Relaxed structures: Pm-3m TiIr3(111) on Fm-3m Pt(111)

1 cell of TiIr3(111) on 4 of Pt(111), with [01-1] along [10-1]; the film is strained by +2.5% and +2.5% in the plane and −0.9% along its normal. The learned potential PET-MAD placed the film on the substrate, for up to three pairs of terminations. DFT then relaxed up to 6 Å on each side of the interface, with the rest of the substrate held and the rest of the film rigid, and the same atoms of each slab alone.

The strained slab of Pm-3m TiIr3(111) alone (18 Ir and 6 Ti atoms), relaxed in r2SCAN+rVV10:
24
Lattice="5.5655 0 0 -2.7828 4.8199 0 0 0 24" pbc="T T F"
Ir 1.42 0.792 6.591
Ir 4.142 0.785 6.592
Ti 2.784 3.219 6.631
Ir 0.005 3.256 6.592
Ti 2.791 0 8.693
Ir 1.412 2.423 8.705
Ir 4.165 2.42 8.702
Ir 2.786 4.804 8.705
Ti 0.009 1.606 10.946
Ir 2.788 1.611 10.901
Ir -1.387 4.018 10.901
Ir 1.402 4.016 10.899
Ir 1.401 0.803 13.095
Ir 4.183 0.803 13.093
Ir 0.009 3.215 13.093
Ti 2.792 3.213 13.094
Ir 0.008 0.001 15.299
Ir -1.383 2.411 15.299
Ir 1.4 2.41 15.299
Ti 0.003 4.812 15.356
Ti 0.009 1.61 17.344
Ir 2.793 1.572 17.433
Ir -1.355 4.033 17.433
Ir 1.377 4.028 17.434
